Relaxed surfaces of C3Ti4Au4 (R-3m)

Miller indices refer to the conventional cell with roughly a = 3.1 Å, c = 55.5 Å. A slab's termination, or an adsorbate's site, needn't be the most stable one. Unless it was free, the lattice is the bulk crystal's, which may come from another functional.

A (0001) slab (4 Au, 3 C and 4 Ti atoms), relaxed in r2SCAN with the first 6 atoms held:
11
Lattice="3.0685 0 0 -1.5343 2.6574 0 0 0 30.8141" pbc="T T F"
Au 0 0 6.152
Ti 1.534 0.886 8.285
C 0 0 9.344
Ti 0 1.772 10.691
C 1.534 0.886 11.89
Ti 0 0 13.088
C 0 1.772 14.43
Ti 1.534 0.886 15.504
Au 0 1.772 17.681
Au 0 0 19.975
Au 1.534 0.886 22.213

A (0001) slab with F added as an adsorbate (16 Au, 12 C, 1 F and 16 Ti atoms), relaxed in r2SCAN with the first 20 atoms held:
45
Lattice="6.137 0 0 -3.0685 5.3148 0 0 0 30.8141" pbc="T T F"
Au 1.534 0.886 6.102
Au 4.603 0.886 6.102
Au 0 3.543 6.102
Au 3.069 3.543 6.102
Au 0 0 8.341
Au 3.069 0 8.341
Au -1.534 2.657 8.341
Au 1.534 2.657 8.341
Au 0 1.772 10.634
Au 3.069 1.772 10.634
Au -1.534 4.429 10.634
Au 1.534 4.429 10.634
Ti 1.534 0.886 12.811
Ti 4.603 0.886 12.811
Ti 0 3.543 12.811
Ti 3.069 3.543 12.811
C 0 1.772 13.884
C 3.069 1.772 13.884
C -1.534 4.429 13.884
C 1.534 4.429 13.884
Ti 0 0 15.225
Ti 3.069 0 15.226
Ti -1.534 2.657 15.225
Ti 1.534 2.657 15.225
C 1.535 0.885 16.424
C 4.602 0.885 16.424
C 0 3.544 16.424
C 3.069 3.543 16.426
Ti 0 1.772 17.622
Ti 3.069 1.775 17.626
Ti -1.537 4.427 17.626
Ti 1.537 4.427 17.626
C 0 0 18.962
C 3.069 0 18.967
C -1.534 2.657 18.962
C 1.534 2.657 18.962
Ti 1.531 0.888 20.034
Ti 4.606 0.888 20.034
Ti 0 3.539 20.034
Ti 3.069 3.543 20.083
Au 0 0.001 22.142
Au 3.069 0 22.138
Au -1.534 2.657 22.142
Au 1.534 2.657 22.142
F 0 1.772 23.783

A (0001) slab with F added as an adsorbate (16 Au, 12 C, 1 F and 16 Ti atoms), relaxed in r2SCAN with the first 20 atoms held:
45
Lattice="6.137 0 0 -3.0685 5.3148 0 0 0 30.8141" pbc="T T F"
Au 1.534 0.886 6.102
Au 4.603 0.886 6.102
Au 0 3.543 6.102
Au 3.069 3.543 6.102
Au 0 0 8.341
Au 3.069 0 8.341
Au -1.534 2.657 8.341
Au 1.534 2.657 8.341
Au 0 1.772 10.634
Au 3.069 1.772 10.634
Au -1.534 4.429 10.634
Au 1.534 4.429 10.634
Ti 1.534 0.886 12.811
Ti 4.603 0.886 12.811
Ti 0 3.543 12.811
Ti 3.069 3.543 12.811
C 0 1.772 13.884
C 3.069 1.772 13.884
C -1.534 4.429 13.884
C 1.534 4.429 13.884
Ti 0.001 0 15.225
Ti 3.068 0 15.225
Ti -1.534 2.657 15.225
Ti 1.534 2.657 15.225
C 1.534 0.886 16.426
C 4.603 0.887 16.425
C -0.001 3.543 16.425
C 3.069 3.543 16.425
Ti -0.003 1.773 17.626
Ti 3.071 1.773 17.626
Ti -1.534 4.426 17.626
Ti 1.534 4.429 17.619
C 0 0 18.956
C 3.068 0 18.956
C -1.534 2.657 18.991
C 1.534 2.657 18.956
Ti 1.534 0.886 20.02
Ti 4.603 0.863 20.055
Ti 0.02 3.555 20.055
Ti 3.049 3.555 20.055
Au -1.534 2.657 22.143
Au 0.026 0.015 22.151
Au 3.043 0.015 22.151
Au 1.534 2.628 22.151
F 1.534 0.886 23.845

A (0001) slab with F added as an adsorbate (16 Au, 12 C, 1 F and 16 Ti atoms), relaxed in r2SCAN with the first 20 atoms held:
45
Lattice="6.137 0 0 -3.0685 5.3148 0 0 0 30.8141" pbc="T T F"
Au 1.534 0.886 6.102
Au 4.603 0.886 6.102
Au 0 3.543 6.102
Au 3.069 3.543 6.102
Au 0 0 8.341
Au 3.069 0 8.341
Au -1.534 2.657 8.341
Au 1.534 2.657 8.341
Au 0 1.772 10.634
Au 3.069 1.772 10.634
Au -1.534 4.429 10.634
Au 1.534 4.429 10.634
Ti 1.534 0.886 12.811
Ti 4.603 0.886 12.811
Ti 0 3.543 12.811
Ti 3.069 3.543 12.811
C 0 1.772 13.884
C 3.069 1.772 13.884
C -1.534 4.429 13.884
C 1.534 4.429 13.884
Ti 0 0 15.223
Ti 3.069 0.001 15.226
Ti 1.535 2.657 15.226
Ti 4.602 2.657 15.226
C 1.536 0.887 16.426
C 4.601 0.887 16.426
C 0 3.543 16.423
C 3.069 3.542 16.426
Ti 0 1.77 17.622
Ti 3.069 1.772 17.633
Ti -1.535 4.43 17.622
Ti 1.535 4.43 17.622
C 0 0 18.926
C 3.069 0.001 18.977
C 1.535 2.657 18.977
C 4.602 2.657 18.977
Ti 1.508 0.871 20.047
Ti 4.629 0.871 20.047
Ti 0 3.543 20.044
Ti 3.069 3.574 20.047
Au 3.069 0.01 22.147
Au 1.543 2.653 22.147
Au 4.594 2.653 22.147
Au 0 0 22.177
F 0 0 24.228
